Relaxed structures from a DFT study of an N vacancy near the interface of Si3N4 on Si(001)

They can include metastable forms and reference structures, such as a clean host or a free molecule. Learned potentials proposed many of the starting structures, and made any amorphous part.

A periodic cell (H18N71Si163, net moment 1 μB), relaxed in r2SCAN:
252
Lattice="11.5491 0 0 0 11.5491 0 0.5542 0.4135 28.1478" pbc="T T T"
H 7.286 2.518 0.015
N 6.887 3.467 0.036
Si 6.53 8.917 0.029
N 11.389 5.061 0.086
N 6.565 10.606 0.128
H 0.097 6.017 0.302
N 4.053 3.735 0.471
N 4.163 0.207 0.587
Si 9.713 0.456 0.81
Si 9.889 4.586 0.948
Si 9.682 8.443 0.955
Si 2.485 3.398 1.15
Si 5.651 3.714 1.215
Si 2.549 11.507 1.238
Si 2.803 7.693 1.315
Si 5.649 11.378 1.421
Si 5.191 7.786 1.531
Si 9.95 2.378 2.213
Si 2.13 5.63 2.328
Si 9.757 6.385 2.379
Si 5.87 5.757 2.487
Si 9.606 10.187 2.468
Si 6.004 1.869 2.6
Si 2.151 9.616 2.561
Si 2.241 1.774 2.725
Si 5.703 9.634 2.922
Si 8.039 2.14 3.74
Si 0.184 6.033 3.688
Si 0.176 2.131 3.794
Si 7.854 6.031 3.763
Si 0.082 9.863 3.751
Si 3.96 5.751 3.88
Si 7.809 9.828 3.95
Si 4.136 1.909 4.054
Si 3.825 9.712 4.21
Si 0.174 4.095 5.11
Si 7.921 4.065 5.118
Si 0.161 7.907 5.13
Si 0.144 0.201 5.19
Si 7.887 0.246 5.232
Si 7.842 7.866 5.237
Si 4.039 3.908 5.298
Si 3.941 7.68 5.313
Si 3.994 0.099 5.489
Si 9.82 4.048 6.517
Si 9.803 7.842 6.546
Si 9.799 0.157 6.608
Si 2.056 4.018 6.561
Si 6.011 4.019 6.56
Si 2.013 7.832 6.608
Si 5.921 7.826 6.596
Si 1.999 0.185 6.681
Si 6.001 0.171 6.684
Si 9.804 2.137 7.914
Si 9.807 5.938 7.936
Si 2.03 2.138 7.981
Si 5.969 2.135 7.978
Si 2.047 5.92 7.957
Si 5.96 5.921 7.958
Si 5.964 9.742 7.974
Si 9.8 9.748 7.953
Si 2.059 9.753 7.972
Si 4 2.145 9.292
Si 7.902 2.141 9.315
Si 11.68 2.141 9.347
Si 4.001 5.949 9.284
Si 7.88 5.94 9.311
Si 11.706 5.923 9.338
Si 7.877 9.727 9.34
Si 4.011 9.765 9.304
Si 11.711 9.733 9.352
Si 4.012 0.177 10.593
Si 7.887 0.175 10.601
Si 11.711 0.167 10.624
Si 3.993 4.063 10.679
Si 7.876 4.059 10.713
Si 11.711 4.052 10.742
Si 4.01 7.839 10.698
Si 7.867 7.81 10.741
Si 11.723 7.808 10.749
Si 5.946 0.218 11.92
Si 2.1 0.2 11.956
Si 5.91 4.081 12.041
Si 9.794 11.667 11.966
Si 2.107 4.075 12.097
Si 9.793 4.067 12.091
Si 2.116 7.827 12.122
Si 5.913 7.824 12.1
Si 9.792 7.779 12.11
Si 5.882 2.123 13.311
Si 9.804 2.055 13.268
Si 2.072 9.853 13.33
Si 5.975 9.867 13.276
Si 2.145 2.099 13.352
Si 9.793 9.756 13.356
Si 2.139 5.928 13.602
Si 5.88 5.91 13.56
Si 9.8 5.914 13.595
Si 7.852 2.02 14.531
Si 11.728 2.022 14.593
Si 4.046 10.022 14.571
Si 7.86 9.74 14.679
Si 11.707 9.779 14.714
Si 4.027 2.193 14.79
Si 7.809 5.845 14.923
Si 11.762 5.926 14.988
Si 4.027 5.928 15.115
Si 7.849 11.722 15.928
Si 4.123 8.224 15.976
Si 11.644 11.726 16.022
Si 4.018 0.282 16.126
Si 7.873 3.741 16.081
Si 11.727 3.792 16.095
Si 7.774 7.869 16.149
Si 11.842 7.981 16.247
Si 4.005 3.81 16.57
H 9.617 9.793 17.131
Si 9.686 0.681 17.286
Si 9.808 3.154 17.28
Si 9.745 8.305 17.31
Si 2.361 8.686 17.398
Si 6.03 11.706 17.396
Si 1.998 11.793 17.397
Si 5.912 8.536 17.466
Si 6.179 3.222 17.65
Si 1.824 3.317 17.729
N 6.076 10.137 18.187
N 2.117 10.255 18.262
N 1.642 1.648 18.478
N 6.277 1.555 18.467
N 2.775 7.441 18.551
N 5.665 7.382 18.742
H 6.386 6.667 18.797
N 9.827 3.998 18.87
N 6.668 4.341 18.95
N 1.357 4.535 18.938
H 11.589 7.187 18.912
H 6.812 10.099 18.903
N 4.036 5.112 19.447
Si 4.186 6.846 19.407
N 11.141 9.9 19.447
Si 9.937 11.164 19.404
Si 1.362 7.34 19.547
Si 9.832 8.721 19.616
Si 8.248 4.066 19.668
Si 11.353 4.248 19.755
Si 1.256 10.162 19.797
Si 0.804 1.375 20.048
N 8.758 10.085 20.127
N 10.69 0.881 20.219
Si 6.433 1.697 20.226
Si 5.395 4.322 20.198
Si 2.486 4.9 20.269
H 10.071 1.663 20.401
N 7.859 2.611 20.605
N 1.641 8.743 20.552
N 5.137 2.729 20.722
N 0.539 2.932 20.659
N 1.76 6.342 20.825
N 1.615 11.55 20.812
H 4.011 10.249 20.888
N 9.305 7.761 20.983
H 6.132 8.687 21.045
N 8.42 5.037 21.087
N 4.166 7.201 21.18
N 10.977 5.067 21.263
N 6.018 0.589 21.532
Si 2.587 7.743 21.535
H 6.543 5.818 21.62
Si 8.359 9.222 21.601
N 5.799 5.135 21.673
Si 9.621 6.148 21.671
N 6.632 9.238 21.742
N 3.115 4.393 21.822
N 4.007 10.416 21.896
Si 11.285 3.491 22.046
Si 8.347 3.568 21.986
Si 4.919 1.829 22.186
Si 4.295 5.735 22.198
Si 2.675 11.499 22.239
Si 5.717 10.595 22.3
N 3.204 1.599 22.392
N 9.83 2.755 22.378
H 11.614 8.8 22.5
H 11.022 11.584 22.812
Si 2.543 3.136 22.862
N 11.328 7.991 23.04
N 2.426 8.105 23.12
N 0.858 3.071 23.228
N 8.976 9.535 23.231
N 9.345 6.403 23.405
N 8.033 3.789 23.694
Si 9.837 8.08 23.82
N 2.106 10.862 23.811
N 10.896 11.528 23.823
N 8.245 0.943 23.884
N 5.475 2.084 23.852
Si 9.147 2.403 23.907
N 4.216 5.988 23.902
Si 1.118 7.452 23.935
N 6.052 10.848 24.009
N 1.385 5.814 24.111
H 4.448 7.965 24.222
Si 9.236 11.067 24.194
Si 2.667 9.273 24.326
N 3.12 3.573 24.405
Si 8.44 5.307 24.449
Si 6.604 0.902 24.464
H 0.622 5.297 24.537
N 4.295 8.832 24.729
Si 2.854 5.244 24.778
N 7.085 6.287 24.787
Si 0.807 11.559 24.781
Si 12.019 2.774 24.851
Si 5.528 5.677 24.932
N 10.315 2.54 25.078
Si 4.507 2.86 25.114
N 1.403 8.46 25.328
Si 5.551 9.798 25.293
N 1.321 1.503 25.53
N 10.097 8.386 25.544
N 5.275 4.253 25.825
N 11.982 4.119 25.911
N 8.801 10.8 25.866
N 9.124 4.895 26.001
N 6.591 1.011 26.207
N 11.886 10.732 26.151
N 3.956 1.787 26.344
Si 10.336 3.755 26.256
Si 6.604 7.057 26.315
N 6.93 8.834 26.253
Si 11.65 9.052 26.259
Si 8.792 9.176 26.343
N 2.876 5.409 26.521
N 4.728 10.616 26.512
Si 2.319 1.74 26.943
Si 5.044 0.657 27.015
H 4.013 10.083 26.988
Si 8.009 11.914 27.042
Si 1.448 4.625 27.176
Si 4.517 5.135 27.182
H 10.284 3.286 27.641
Si 8.518 5.088 27.643
N 7.596 6.52 27.592
Si 11.998 11.086 27.831
N 9.046 1.313 27.893
N 2.048 3.2 27.928
H 8.134 7.264 28.033
H 2.97 8.299 28.033
N 8.798 8.908 28.046
N 11.57 9.252 28.021
N 2.046 11.895 27.988

A periodic cell (H18N71Si163, charge +3), relaxed in r2SCAN:
252
Lattice="11.5491 0 0 0 11.5491 0 0.5542 0.4135 28.1478" pbc="T T T"
Si 6.554 8.934 0.006
H 7.314 2.53 0.084
N 6.925 3.484 0.07
N 11.422 4.997 0.143
N 6.551 10.63 0.106
H 6.982 6.561 0.342
H 0.223 5.881 0.498
N 4.164 0.251 0.552
N 4.082 3.903 0.565
Si 9.707 0.434 0.812
Si 9.678 8.446 0.929
Si 9.881 4.565 0.966
Si 5.707 3.802 1.237
Si 2.555 11.565 1.216
Si 2.535 3.565 1.337
Si 2.811 7.755 1.327
Si 5.653 11.423 1.395
Si 5.2 7.849 1.553
Si 9.925 2.367 2.238
Si 2.139 5.75 2.433
Si 9.758 6.394 2.382
Si 9.611 10.169 2.482
Si 5.998 1.915 2.599
Si 5.886 5.817 2.552
Si 2.149 9.671 2.564
Si 2.216 1.799 2.739
Si 5.712 9.692 2.928
Si 0.156 6.059 3.731
Si 0.155 2.148 3.814
Si 8.023 2.152 3.761
Si 7.881 6.058 3.798
Si 0.078 9.887 3.759
Si 3.984 5.799 3.944
Si 7.812 9.858 3.961
Si 4.133 1.946 4.055
Si 3.827 9.759 4.209
Si 0.168 4.112 5.139
Si 7.922 4.081 5.139
Si 0.139 0.218 5.209
Si 0.154 7.942 5.16
Si 7.888 0.268 5.253
Si 4.04 3.931 5.329
Si 3.954 7.734 5.347
Si 7.85 7.898 5.262
Si 3.991 0.133 5.499
Si 9.818 4.063 6.54
Si 9.796 0.179 6.624
Si 2.054 4.036 6.581
Si 6.018 4.035 6.58
Si 2.009 7.865 6.624
Si 5.932 7.857 6.621
Si 9.8 7.876 6.571
Si 1.996 0.209 6.69
Si 5.999 0.193 6.692
Si 9.804 2.151 7.935
Si 5.969 2.146 7.994
Si 2.03 2.154 7.996
Si 2.05 5.943 7.968
Si 5.959 5.938 7.973
Si 9.804 5.96 7.951
Si 2.061 9.784 7.986
Si 5.966 9.771 7.992
Si 9.8 9.778 7.976
Si 4.001 2.159 9.3
Si 7.901 2.153 9.328
Si 11.703 5.945 9.345
Si 4.002 5.967 9.292
Si 7.883 5.957 9.322
Si 4.011 9.779 9.312
Si 11.679 2.157 9.358
Si 7.878 9.747 9.354
Si 11.709 9.752 9.364
Si 4.012 0.189 10.596
Si 7.885 0.187 10.615
Si 11.717 0.185 10.633
Si 3.991 4.074 10.677
Si 7.872 4.066 10.719
Si 11.713 4.068 10.742
Si 7.867 7.828 10.746
Si 4.009 7.854 10.7
Si 11.729 7.831 10.753
Si 5.94 0.225 11.926
Si 2.103 0.207 11.96
Si 5.906 4.093 12.04
Si 9.797 11.677 11.972
Si 2.108 4.089 12.093
Si 9.793 4.081 12.092
Si 2.12 7.832 12.125
Si 5.911 7.828 12.098
Si 9.796 7.788 12.111
Si 2.145 2.111 13.339
Si 5.875 2.13 13.304
Si 9.806 2.066 13.265
Si 2.072 9.857 13.326
Si 5.977 9.864 13.269
Si 9.801 9.765 13.351
Si 2.141 5.936 13.597
Si 5.879 5.916 13.554
Si 9.803 5.925 13.591
Si 7.844 2.028 14.527
Si 11.737 2.028 14.592
Si 4.047 10.014 14.574
Si 7.859 9.735 14.672
Si 11.715 9.773 14.719
Si 4.02 2.205 14.788
Si 7.808 5.85 14.914
Si 11.768 5.924 14.984
Si 4.027 5.924 15.112
Si 7.866 11.716 15.903
Si 4.129 8.209 15.969
Si 11.636 11.728 16.009
Si 4.019 0.283 16.102
Si 7.88 3.751 16.07
Si 11.727 3.797 16.09
Si 7.782 7.866 16.138
Si 11.845 7.974 16.243
Si 4.004 3.817 16.567
H 9.611 9.789 17.121
Si 9.687 0.679 17.286
Si 9.81 3.157 17.277
Si 9.748 8.302 17.309
Si 2.373 8.676 17.402
Si 6.033 11.704 17.381
Si 2.001 11.787 17.402
Si 5.914 8.528 17.467
Si 6.184 3.227 17.635
Si 1.823 3.314 17.731
N 6.08 10.138 18.162
N 2.107 10.246 18.249
N 6.291 1.553 18.429
N 1.636 1.641 18.466
N 2.787 7.437 18.554
N 5.671 7.387 18.749
H 6.411 6.695 18.837
N 9.827 3.993 18.865
N 6.669 4.335 18.936
N 1.357 4.527 18.936
H 11.6 7.179 18.899
H 6.759 10.101 18.932
N 4.038 5.103 19.437
Si 4.197 6.835 19.418
N 11.138 9.885 19.441
Si 9.934 11.15 19.406
Si 1.367 7.329 19.546
Si 9.826 8.708 19.614
Si 8.245 4.059 19.659
Si 11.353 4.248 19.755
Si 1.25 10.145 19.797
Si 0.797 1.368 20.046
N 8.755 10.074 20.124
N 10.684 0.878 20.203
Si 6.435 1.679 20.193
Si 5.392 4.304 20.183
Si 2.494 4.891 20.267
H 10.061 1.658 20.382
N 7.849 2.599 20.588
N 1.647 8.731 20.554
N 5.12 2.7 20.668
N 0.54 2.926 20.659
N 1.763 6.328 20.821
N 1.604 11.537 20.801
H 3.996 10.226 20.862
N 9.295 7.747 20.975
N 8.409 5.023 21.082
H 6.119 8.62 21.064
N 4.178 7.17 21.199
N 10.966 5.061 21.266
N 6 0.552 21.474
Si 2.596 7.72 21.534
H 6.562 5.754 21.632
Si 8.349 9.201 21.592
N 5.802 5.087 21.671
Si 9.6 6.138 21.672
N 6.624 9.207 21.727
N 3.117 4.377 21.823
N 3.994 10.385 21.872
Si 11.265 3.483 22.037
Si 8.325 3.554 21.976
Si 4.899 1.792 22.115
Si 4.321 5.704 22.229
Si 2.667 11.467 22.221
Si 5.705 10.565 22.264
N 3.188 1.573 22.366
N 9.813 2.743 22.363
H 11.58 8.745 22.453
Si 2.514 3.107 22.827
H 11.029 11.56 22.791
N 11.302 7.958 23.03
N 2.419 8.064 23.121
N 0.832 3.062 23.227
N 8.965 9.517 23.226
N 9.279 6.399 23.408
N 8.015 3.759 23.69
N 8.248 0.912 23.842
N 5.492 2.05 23.768
Si 9.816 8.061 23.818
N 2.112 10.83 23.799
N 10.901 11.508 23.802
Si 9.132 2.38 23.882
N 4.224 5.936 23.947
Si 1.093 7.434 23.922
N 6.04 10.828 23.978
N 1.336 5.787 24.083
H 4.456 7.938 24.204
Si 9.241 11.045 24.169
Si 2.672 9.237 24.315
Si 6.614 0.869 24.411
N 3.092 3.532 24.377
H 0.552 5.254 24.427
Si 8.386 5.282 24.445
Si 2.816 5.227 24.711
N 4.303 8.806 24.708
Si 11.989 2.742 24.841
Si 0.809 11.523 24.751
N 7.01 6.188 24.869
Si 4.501 2.774 24.985
N 10.288 2.505 25.073
Si 5.418 5.67 25.153
N 1.4 8.431 25.321
Si 5.561 9.773 25.263
N 1.321 1.481 25.5
N 10.105 8.371 25.542
N 5.162 4.113 25.891
N 8.824 10.796 25.851
N 11.947 4.049 25.959
N 9.112 4.888 25.995
N 11.908 10.716 26.142
N 6.61 0.992 26.161
N 3.984 1.693 26.241
N 6.951 8.838 26.235
Si 10.285 3.709 26.257
Si 6.614 7.073 26.33
Si 11.656 9.033 26.25
Si 8.809 9.17 26.34
N 2.836 5.457 26.449
N 4.757 10.566 26.518
Si 2.375 1.68 26.847
Si 5.088 0.609 26.979
H 4.034 10.033 26.98
Si 8.026 11.909 27.007
Si 4.006 4.331 27.14
Si 1.422 4.681 27.12
H 10.199 3.265 27.65
Si 8.545 5.104 27.631
N 7.603 6.515 27.596
N 2.472 3.356 27.74
Si 11.987 11.081 27.814
N 9.047 1.299 27.9
N 2.022 0.418 27.989
H 2.974 8.285 28.04
N 8.811 8.953 28.043
N 11.582 9.252 28.019

A periodic cell (H18N71Si163, charge +3), relaxed in r2SCAN:
252
Lattice="11.5491 0 0 0 11.5491 0 0.5542 0.4135 28.1478" pbc="T T T"
H 7.256 2.533 0.021
N 6.885 3.491 0.035
Si 6.532 8.945 0.004
N 11.414 4.992 0.139
N 6.558 10.638 0.108
H 0.224 5.866 0.507
N 4.164 0.25 0.551
N 4.072 3.907 0.57
Si 9.704 0.445 0.809
Si 9.684 8.455 0.944
Si 9.873 4.562 0.964
Si 5.699 3.812 1.234
Si 2.555 11.565 1.217
Si 2.527 3.569 1.342
Si 2.811 7.759 1.325
Si 5.653 11.426 1.398
Si 5.202 7.841 1.536
Si 9.92 2.37 2.24
Si 2.141 5.757 2.437
Si 9.759 6.394 2.381
Si 5.896 5.827 2.522
Si 9.604 10.183 2.484
Si 5.996 1.921 2.595
Si 2.146 9.672 2.565
Si 2.212 1.8 2.739
Si 5.704 9.685 2.922
Si 0.157 6.064 3.73
Si 0.152 2.151 3.814
Si 8.018 2.155 3.761
Si 7.877 6.061 3.79
Si 0.075 9.893 3.758
Si 4.001 5.799 3.934
Si 7.803 9.861 3.959
Si 4.131 1.95 4.053
Si 3.824 9.761 4.209
Si 0.166 4.117 5.137
Si 7.919 4.086 5.136
Si 0.136 0.222 5.21
Si 0.151 7.947 5.159
Si 7.882 0.269 5.252
Si 4.039 3.935 5.325
Si 3.953 7.732 5.342
Si 7.847 7.899 5.257
Si 3.989 0.135 5.497
Si 9.814 4.065 6.538
Si 9.792 0.181 6.623
Si 2.053 4.039 6.578
Si 6.016 4.037 6.579
Si 2.008 7.867 6.62
Si 5.93 7.858 6.618
Si 9.796 7.878 6.569
Si 1.994 0.213 6.689
Si 5.995 0.195 6.692
Si 9.801 2.154 7.934
Si 9.802 5.962 7.949
Si 5.967 2.148 7.993
Si 2.029 2.157 7.995
Si 2.048 5.946 7.966
Si 5.957 5.939 7.971
Si 2.059 9.786 7.984
Si 5.964 9.771 7.99
Si 9.797 9.78 7.974
Si 3.999 2.16 9.299
Si 7.899 2.155 9.328
Si 11.701 5.947 9.343
Si 4 5.968 9.29
Si 7.88 5.958 9.321
Si 4.009 9.78 9.311
Si 11.677 2.158 9.356
Si 7.876 9.748 9.353
Si 11.707 9.754 9.362
Si 4.01 0.19 10.595
Si 7.884 0.188 10.614
Si 11.716 0.186 10.631
Si 3.989 4.075 10.677
Si 7.87 4.067 10.718
Si 11.712 4.069 10.741
Si 7.865 7.828 10.746
Si 4.008 7.855 10.699
Si 11.727 7.832 10.751
Si 5.938 0.225 11.926
Si 2.102 0.207 11.959
Si 5.905 4.094 12.04
Si 9.796 11.677 11.972
Si 2.106 4.089 12.093
Si 9.791 4.081 12.092
Si 2.118 7.832 12.124
Si 5.909 7.828 12.098
Si 9.795 7.788 12.111
Si 2.144 2.111 13.339
Si 5.875 2.131 13.304
Si 9.805 2.066 13.264
Si 2.071 9.857 13.327
Si 5.976 9.864 13.269
Si 9.801 9.765 13.351
Si 2.14 5.936 13.597
Si 5.878 5.916 13.555
Si 9.803 5.925 13.59
Si 7.843 2.029 14.527
Si 11.736 2.027 14.593
Si 4.046 10.014 14.575
Si 7.858 9.735 14.672
Si 11.714 9.772 14.72
Si 4.019 2.205 14.788
Si 7.808 5.85 14.915
Si 11.768 5.924 14.985
Si 4.026 5.924 15.112
Si 7.866 11.716 15.903
Si 4.128 8.209 15.97
Si 11.636 11.728 16.009
Si 4.019 0.282 16.102
Si 7.881 3.751 16.071
Si 11.728 3.796 16.091
Si 7.782 7.866 16.139
Si 11.844 7.973 16.245
Si 4.004 3.817 16.567
H 9.609 9.788 17.124
Si 9.687 0.678 17.288
Si 9.811 3.156 17.278
Si 9.747 8.301 17.311
Si 2.374 8.675 17.404
Si 6.033 11.704 17.381
Si 2.002 11.786 17.403
Si 5.914 8.528 17.468
Si 6.185 3.228 17.636
Si 1.824 3.314 17.732
N 6.08 10.138 18.162
N 2.108 10.245 18.251
N 6.291 1.552 18.43
N 1.637 1.64 18.468
N 2.789 7.437 18.557
H 6.414 6.698 18.842
N 5.672 7.388 18.753
N 9.829 3.993 18.866
N 6.67 4.335 18.939
N 1.36 4.527 18.938
H 11.602 7.177 18.9
H 6.759 10.101 18.933
N 4.04 5.103 19.439
Si 4.199 6.835 19.421
N 11.139 9.883 19.443
Si 9.935 11.148 19.408
Si 1.369 7.328 19.549
Si 9.827 8.706 19.617
Si 8.247 4.058 19.66
Si 11.354 4.248 19.756
Si 1.251 10.143 19.798
Si 0.799 1.367 20.047
N 8.757 10.072 20.127
N 10.686 0.875 20.205
Si 6.437 1.678 20.194
Si 5.393 4.304 20.186
Si 2.496 4.891 20.27
H 10.062 1.656 20.386
N 7.851 2.596 20.589
N 1.649 8.73 20.557
N 5.122 2.699 20.67
N 0.541 2.925 20.658
N 1.765 6.327 20.824
N 1.606 11.535 20.803
H 3.997 10.222 20.865
N 9.297 7.745 20.979
N 8.411 5.02 21.084
H 6.121 8.618 21.065
N 4.179 7.169 21.204
N 10.967 5.06 21.267
N 6.001 0.55 21.476
Si 2.596 7.718 21.537
H 6.565 5.752 21.637
Si 8.35 9.199 21.595
N 5.803 5.086 21.674
Si 9.602 6.135 21.675
N 6.626 9.204 21.73
N 3.119 4.377 21.826
N 3.995 10.382 21.874
Si 8.327 3.55 21.977
Si 11.267 3.481 22.037
Si 4.9 1.79 22.116
Si 4.324 5.703 22.235
Si 2.668 11.466 22.223
Si 5.707 10.563 22.265
N 3.19 1.571 22.367
N 9.816 2.74 22.364
H 11.58 8.746 22.461
Si 2.516 3.105 22.828
H 11.031 11.557 22.79
N 11.302 7.958 23.035
N 2.419 8.062 23.125
N 0.834 3.058 23.225
N 8.965 9.513 23.231
N 9.282 6.394 23.412
N 8.016 3.752 23.691
N 8.249 0.908 23.842
N 5.492 2.047 23.77
Si 9.816 8.057 23.822
N 2.114 10.828 23.801
N 10.903 11.503 23.801
Si 9.135 2.375 23.884
Si 1.094 7.432 23.926
N 4.228 5.934 23.955
N 6.041 10.823 23.981
N 1.338 5.785 24.083
H 4.452 7.928 24.216
Si 9.243 11.043 24.169
Si 2.672 9.235 24.319
Si 6.615 0.866 24.412
N 3.092 3.53 24.378
H 0.555 5.251 24.43
Si 8.388 5.275 24.448
Si 2.817 5.225 24.714
N 4.302 8.8 24.715
Si 11.99 2.739 24.839
Si 0.81 11.521 24.751
N 7.01 6.179 24.867
Si 4.499 2.768 24.987
N 10.291 2.497 25.075
Si 5.423 5.662 25.162
N 1.399 8.43 25.324
Si 5.564 9.765 25.264
N 1.322 1.479 25.499
N 10.102 8.37 25.548
N 5.156 4.105 25.896
N 8.827 10.8 25.855
N 11.948 4.048 25.953
N 9.113 4.874 25.996
N 11.907 10.716 26.142
N 6.61 0.993 26.161
N 3.982 1.682 26.237
N 6.96 8.826 26.24
Si 10.289 3.701 26.259
Si 6.632 7.054 26.345
Si 11.656 9.034 26.254
Si 8.808 9.178 26.337
N 2.833 5.457 26.451
N 4.772 10.557 26.526
Si 2.374 1.677 26.847
Si 5.089 0.606 26.979
H 4.041 10.027 26.982
Si 8.027 11.918 27.007
Si 4 4.33 27.143
Si 1.419 4.678 27.119
Si 8.53 5.097 27.633
N 7.609 6.528 27.642
H 10.22 3.27 27.657
N 2.47 3.353 27.737
Si 11.984 11.088 27.814
N 9.047 1.312 27.893
N 2.021 0.417 27.99
H 2.964 8.286 28.041
N 8.803 8.939 28.049
N 11.576 9.26 28.022
H 8.134 7.267 28.103
